Relaxed crystal structures

ScInO2 (R3m), relaxed in r2SCAN+rVV10:
{"group": "R3m", "cell": {"a": 3.182, "c": 20.264}, "sites": [["In", "3a", 0, 0, 0.02], ["Sc", "3a", 0, 0, 0.5023], ["O", "3a", 0, 0, 0.2109], ["O", "3a", 0, 0, 0.7715]]}

ScInOCl2 (Cmcm), relaxed in r2SCAN+rVV10:
{"group": "Cmcm", "cell": {"a": 5.16, "b": 22.145, "c": 3.992}, "sites": [["Sc", "4c", 0, 0.0519, 0.25], ["O", "4c", 0, 0.9609, 0.25], ["Cl", "4c", 0, 0.1707, 0.25], ["Cl", "4c", 0, 0.5688, 0.25], ["In", "4c", 0, 0.3256, 0.25]]}

ScInOBr2 (Cmcm), relaxed in r2SCAN+rVV10:
{"group": "Cmcm", "cell": {"a": 5.465, "b": 23.105, "c": 3.992}, "sites": [["Sc", "4c", 0, 0.05, 0.25], ["O", "4c", 0, 0.963, 0.25], ["Br", "4c", 0, 0.1718, 0.25], ["Br", "4c", 0, 0.5686, 0.25], ["In", "4c", 0, 0.3238, 0.25]]}

ScGaOBr2 (Cmcm), relaxed in r2SCAN+rVV10:
{"group": "Cmcm", "cell": {"a": 5.4, "b": 22.191, "c": 3.98}, "sites": [["Sc", "4c", 0, 0.0522, 0.25], ["O", "4c", 0, 0.9615, 0.25], ["Br", "4c", 0, 0.1796, 0.25], ["Br", "4c", 0, 0.5719, 0.25], ["Ga", "4c", 0, 0.3239, 0.25]]}

ScInOBr2 (Pmmn), relaxed in r2SCAN+rVV10:
{"group": "Pmmn", "origin": 2, "cell": {"a": 3.616, "b": 3.91, "c": 17.675}, "sites": [["Sc", "2a", 0.25, 0.25, 0.0521], ["O", "2b", 0.25, 0.75, 0.0147], ["Br", "2b", 0.25, 0.75, 0.8369], ["In", "2b", 0.25, 0.75, 0.3364], ["Br", "2b", 0.25, 0.75, 0.5798]]}

Sc2MoO6 (P-31m), relaxed in r2SCAN+rVV10:
{"group": "P-31m", "cell": {"a": 5.159, "c": 4.365}, "sites": [["Mo", "1a", 0, 0, 0], ["Sc", "2d", "1/3", "2/3", 0.5], ["O", "6k", 0.3091, 0, 0.2475]]}

Sc2MoO6 (P312), relaxed in r2SCAN+rVV10:
{"group": "P312", "cell": {"a": 5.158, "c": 4.5}, "sites": [["Sc", "1a", 0, 0, 0], ["Sc", "1d", "1/3", "2/3", 0.5], ["Mo", "1f", "2/3", "1/3", 0.5], ["O", "6l", 0.3556, 0.0249, 0.2648]]}

Sc2MoO6 (R3), relaxed in r2SCAN+rVV10:
{"group": "R3", "cell": {"a": 5.223, "c": 14.286}, "sites": [["Sc", "3a", 0, 0, 0.145], ["Sc", "3a", 0, 0, 0.36], ["Mo", "3a", 0, 0, 0.6504], ["O", "9b", 0.2516, 0.9196, 0.2535], ["O", "9b", 0.6888, -0.0184, 0.7406]]}

Sc2MoO6 (C2), relaxed in r2SCAN+rVV10:
{"group": "C2", "cell": {"a": 5.304, "b": 9.004, "c": 4.913, "beta": 104.05}, "sites": [["Mo", "2a", 0, 0.01, 0], ["Sc", "2a", 0, 0.3432, 0], ["Sc", "2b", 0, 0.7893, 0.5], ["O", "4c", 0.7864, -0.0298, 0.2464], ["O", "4c", 0.2065, 0.1626, 0.2146], ["O", "4c", 0.2199, 0.8584, 0.2313]]}
